Relaxed crystal structures

FeCo3Ga4 (P4/mmm), relaxed in r2SCAN:
{"group": "P4/mmm", "cell": {"a": 2.803, "c": 12.175}, "sites": [["Fe", "1a", 0, 0, 0], ["Co", "1b", 0, 0, 0.5], ["Co", "2g", 0, 0, 0.2577], ["Ga", "2h", 0.5, 0.5, 0.1348], ["Ga", "2h", 0.5, 0.5, 0.3783]]}

FeCo4Ga3 (P4/mmm), relaxed in r2SCAN:
{"group": "P4/mmm", "cell": {"a": 2.886, "c": 11.176}, "sites": [["Fe", "1a", 0, 0, 0], ["Co", "2h", 0.5, 0.5, 0.1212], ["Co", "2h", 0.5, 0.5, 0.3747], ["Ga", "1b", 0, 0, 0.5], ["Ga", "2g", 0, 0, 0.2489]]}
